Relaxed surfaces of Cd4TeS3 (P-43m)

Miller indices refer to the conventional cell with roughly a = 6.0 Å. A slab's termination, or an adsorbate's site, needn't be the most stable one. Unless it was free, the lattice is the bulk crystal's, which may come from another functional.

A (110) slab (12 Cd, 9 S and 3 Te atoms), relaxed in r2SCAN+rVV10 with the first 8 atoms held:
24
Lattice="6.017 0 0 0 8.5093 0 0 0 25.1422" pbc="T T F"
Cd 1.593 4.255 11.445
S 3.009 2.127 11.57
S 3.009 6.382 11.57
Cd 1.593 0 11.696
S 0 0 13.697
Cd 4.424 2.002 13.697
Te 0 4.255 13.697
Cd 4.424 6.507 13.697
S 3.134 2.237 7.233
S 3.134 6.272 7.233
Cd 2.201 0 7.67
Cd 1.814 4.255 7.791
Te 0.024 0 9.386
Cd 4.409 2.251 9.414
Cd 4.409 6.258 9.414
S 5.993 4.255 9.467
S 2.949 2.08 15.773
S 2.949 6.429 15.773
Cd 1.418 0 15.879
Cd 1.601 4.255 16.011
Cd 4.855 2.184 17.375
Cd 4.855 6.326 17.375
S 0.036 4.255 17.984
Te 0.154 0 18.376

A (100) slab (12 Cd, 9 S and 3 Te atoms), relaxed in r2SCAN+rVV10 with the first 14 atoms held:
24
Lattice="6.017 0 0 0 6.017 0 0 0 32.4311" pbc="T T F"
Te 0 0 11.614
S 3.009 3.009 11.614
Cd 1.593 1.593 13.207
Cd 4.424 4.424 13.207
S 3.009 0 14.623
S 0 3.009 14.623
Cd 4.424 1.593 16.038
Cd 1.593 4.424 16.038
Te 0 0 17.631
S 3.009 3.009 17.631
Cd 1.593 1.593 19.224
Cd 4.424 4.424 19.224
S 3.009 0 20.64
S 0 3.009 20.64
Cd 4.594 4.594 8.369
S 2.849 0.123 8.547
S 0.123 2.849 8.547
Cd 4.391 1.591 10
Cd 1.591 4.391 10
Cd 4.538 1.489 22.066
Cd 1.489 4.538 22.066
S 3.211 3.211 23.431
Cd 1.585 1.585 23.894
Te 5.751 5.751 23.956

A (211) slab (20 Cd, 15 S and 5 Te atoms), relaxed in r2SCAN+rVV10 with the first 12 atoms held:
40
Lattice="8.5093 0 0 0 10.4218 0 0 0 26.7346" pbc="T T F"
Cd 2.002 2.554 12.103
Cd 6.507 2.554 12.103
S 2.127 0 12.175
S 6.382 0 12.175
S 0 3.474 13.404
Te 4.255 3.474 13.404
Cd 4.255 6.233 13.404
Cd 0 6.028 13.548
S 2.127 6.948 14.632
S 6.382 6.948 14.632
Cd 2.253 9.502 14.559
Cd 6.257 9.502 14.559
S 6.404 6.882 7.052
Cd 6.577 9.159 7.82
Te 3.982 10.19 8.16
S 0.1 0.024 8.514
Cd 4.28 2.271 9.046
Cd 8.38 2.374 8.999
Cd 6.142 6.111 9.288
S 2.091 3.461 9.671
S 6.314 3.539 9.741
Cd 2.289 5.89 10.285
Te 8.376 6.913 10.915
Cd 4.241 9.612 10.88
Cd 0.026 9.698 10.917
S 4.357 7.013 10.984
Cd 0.188 2.81 15.808
S 4.252 0.018 15.859
Cd 3.991 2.61 16.031
Te 0.011 10.39 16.018
S 6.349 3.508 16.751
Cd 2.056 5.981 17.031
Cd 6.315 6.094 17.099
S 2.049 3.436 17.287
Cd 4.611 9.217 18.001
Cd 6.619 1.757 18.301
Cd 7.997 8.859 18.323
S 8.458 6.515 18.351
Te 4.143 6.693 18.759
S 6.34 10.246 19.612
